Relaxed crystal structures

Be16BC7 (Fm-3m), relaxed in r2SCAN:
{"group": "Fm-3m", "cell": {"a": 8.703}, "sites": [["Be", "32f", 0.1252, 0.1252, 0.1252], ["Be", "32f", 0.3748, 0.3748, 0.3748], ["B", "4a", 0, 0, 0], ["C", "4b", 0.5, 0.5, 0.5], ["C", "24d", 0, 0.25, 0.25]]}

BeB11C3 (Cm), relaxed in r2SCAN:
{"group": "Cm", "cell": {"a": 8.723, "b": 5.575, "c": 5.011, "beta": 119.11}, "sites": [["Be", "2a", 0.5, 0, 0.5], ["C", "2a", 0.2791, 0, 0.4093], ["C", "2a", 0.5236, 0, 0.1773], ["C", "2a", 0.9031, 0, 0.1083], ["B", "2a", -0.0865, 0, 0.4414], ["B", "4b", 0.7436, 0.1612, -0.2018], ["B", "4b", 0.0721, 0.1641, 0.7766], ["B", "2a", 0.1039, 0, 0.1059], ["B", "2a", 0.715, 0, 0.4568], ["B", "4b", 0.8468, 0.2564, 0.5846], ["B", "4b", -0.0337, 0.261, -0.0068]]}

Si12BC11 (P3m1), relaxed in r2SCAN:
{"group": "P3m1", "cell": {"a": 6.186, "c": 7.627}, "sites": [["B", "1a", 0, 0, 0.0045], ["C", "3d", 0.5005, 0.4995, 0.0004], ["Si", "1a", 0, 0, 0.258], ["Si", "3d", 0.5003, 0.4997, 0.25], ["C", "1b", "1/3", "2/3", 0.33], ["C", "3d", 0.8316, 0.1684, 0.3373], ["Si", "1b", "1/3", "2/3", 0.5772], ["Si", "3d", 0.8323, 0.1677, 0.584], ["C", "1c", "2/3", "1/3", 0.6701], ["C", "3d", 0.1682, 0.8318, 0.6633], ["Si", "1c", "2/3", "1/3", 0.9166], ["Si", "3d", 0.17, 0.83, 0.9109]]}

Be15AlC8 (F-43m), relaxed in r2SCAN:
{"group": "F-43m", "cell": {"a": 8.784}, "sites": [["Al", "4a", 0, 0, 0], ["Be", "4b", 0.5, 0.5, 0.5], ["Be", "4c", 0.25, 0.25, 0.25], ["Be", "4d", 0.75, 0.75, 0.75], ["Be", "24f", 0.2605, 0, 0], ["Be", "24g", -0.0004, 0.25, 0.25], ["C", "16e", 0.128, 0.128, 0.128], ["C", "16e", 0.6247, 0.6247, 0.6247]]}

LiBe15C8 (F-43m), relaxed in r2SCAN:
{"group": "F-43m", "cell": {"a": 8.69}, "sites": [["Li", "4a", 0, 0, 0], ["Be", "4b", 0.5, 0.5, 0.5], ["Be", "4c", 0.25, 0.25, 0.25], ["Be", "4d", 0.75, 0.75, 0.75], ["Be", "24f", 0.2473, 0, 0], ["Be", "24g", 0.0028, 0.25, 0.25], ["C", "16e", 0.1289, 0.1289, 0.1289], ["C", "16e", 0.6249, 0.6249, 0.6249]]}

Be16BC7 (R3m), relaxed in r2SCAN:
{"group": "R3m", "cell": {"a": 6.153, "c": 15.169}, "sites": [["B", "3a", 0, 0, 0.1218], ["Be", "3a", 0, 0, 0.0035], ["Be", "3a", 0, 0, 0.8773], ["Be", "3a", 0, 0, 0.375], ["Be", "3a", 0, 0, 0.626], ["Be", "9b", 0.4985, 0.5015, 0.1249], ["Be", "9b", 0.4998, 0.5002, 0.8759], ["Be", "9b", 0.4968, 0.5032, 0.3765], ["Be", "9b", 0.5039, 0.4961, 0.6239], ["C", "3a", 0, 0, 0.5009], ["C", "9b", 0.5001, 0.4999, 0.0012], ["C", "9b", 0.5059, 0.4941, 0.4999]]}

Be16BC7 (P4/mmm), relaxed in r2SCAN:
{"group": "P4/mmm", "cell": {"a": 3.061, "c": 17.593}, "sites": [["B", "1a", 0, 0, 0], ["Be", "4i", 0, 0.5, 0.0693], ["C", "2h", 0.5, 0.5, 0.1318], ["Be", "4i", 0, 0.5, 0.1929], ["C", "2g", 0, 0, 0.2545], ["Be", "4i", 0, 0.5, 0.3158], ["C", "2h", 0.5, 0.5, 0.3773], ["Be", "4i", 0, 0.5, 0.4386], ["C", "1b", 0, 0, 0.5]]}

Be16BC7 (R-3m), relaxed in r2SCAN:
{"group": "R-3m", "cell": {"a": 3.07, "c": 60.532}, "sites": [["B", "3a", 0, 0, 0], ["C", "6c", 0, 0, 0.1255], ["C", "6c", 0, 0, 0.2489], ["C", "6c", 0, 0, 0.3766], ["C", "3b", 0, 0, 0.5], ["Be", "6c", 0, 0, 0.0326], ["Be", "6c", 0, 0, 0.0946], ["Be", "6c", 0, 0, 0.1564], ["Be", "6c", 0, 0, 0.2182], ["Be", "6c", 0, 0, 0.28], ["Be", "6c", 0, 0, 0.3454], ["Be", "6c", 0, 0, 0.4073], ["Be", "6c", 0, 0, 0.4691]]}

Li7B8C8 (P-3m1), relaxed in r2SCAN:
{"group": "P-3m1", "cell": {"a": 5.45, "c": 7.075}, "sites": [["Li", "3e", 0.5, 0, 0], ["Li", "1b", 0, 0, 0.5], ["Li", "3f", 0.5, 0, 0.5], ["B", "2d", "2/3", "1/3", 0.2557], ["B", "6i", 0.1653, 0.8347, 0.2486], ["C", "2d", "1/3", "2/3", 0.2454], ["C", "6i", 0.8331, 0.1669, 0.255]]}

Be12BC5 (P-3m1), relaxed in PBEsol:
{"group": "P-3m1", "cell": {"a": 3.067, "c": 15.149}, "sites": [["B", "1a", 0, 0, 0], ["C", "2d", "1/3", "2/3", 0.1722], ["C", "2d", "2/3", "1/3", 0.3361], ["C", "1b", 0, 0, 0.5], ["Be", "2d", "1/3", "2/3", 0.048], ["Be", "2c", 0, 0, 0.1298], ["Be", "2d", "2/3", "1/3", 0.2123], ["Be", "2d", "1/3", "2/3", 0.2947], ["Be", "2c", 0, 0, 0.3767], ["Be", "2d", "2/3", "1/3", 0.459]]}

Be12BC5 (P-3m1), relaxed in r2SCAN:
{"group": "P-3m1", "cell": {"a": 3.075, "c": 15.19}, "sites": [["B", "1a", 0, 0, 0], ["C", "2d", "1/3", "2/3", 0.1723], ["C", "2d", "2/3", "1/3", 0.3362], ["C", "1b", 0, 0, 0.5], ["Be", "2d", "1/3", "2/3", 0.0479], ["Be", "2c", 0, 0, 0.1298], ["Be", "2d", "2/3", "1/3", 0.2124], ["Be", "2d", "1/3", "2/3", 0.2947], ["Be", "2c", 0, 0, 0.3768], ["Be", "2d", "2/3", "1/3", 0.459]]}

Be12BC5 (P4/mmm), relaxed in r2SCAN:
{"group": "P4/mmm", "cell": {"a": 3.062, "c": 13.271}, "sites": [["B", "1a", 0, 0, 0], ["Be", "4i", 0, 0.5, 0.0919], ["C", "2h", 0.5, 0.5, 0.1746], ["Be", "4i", 0, 0.5, 0.2556], ["C", "2g", 0, 0, 0.3373], ["Be", "4i", 0, 0.5, 0.4186], ["C", "1d", 0.5, 0.5, 0.5]]}

Be12BC5 (P4/nmm), relaxed in r2SCAN:
{"group": "P4/nmm", "origin": 2, "cell": {"a": 3.069, "c": 26.417}, "sites": [["Be", "2a", 0.75, 0.25, 0], ["Be", "2b", 0.75, 0.25, 0.5], ["Be", "4f", 0.75, 0.25, 0.0907], ["Be", "4f", 0.75, 0.25, 0.1728], ["Be", "4f", 0.75, 0.25, 0.2546], ["Be", "4f", 0.75, 0.25, 0.3364], ["Be", "4f", 0.75, 0.25, 0.4182], ["B", "2c", 0.25, 0.25, 0.0449], ["C", "2c", 0.25, 0.25, 0.8677], ["C", "2c", 0.25, 0.25, 0.2138], ["C", "2c", 0.25, 0.25, 0.7044], ["C", "2c", 0.25, 0.25, 0.3773], ["C", "2c", 0.25, 0.25, 0.5409]]}
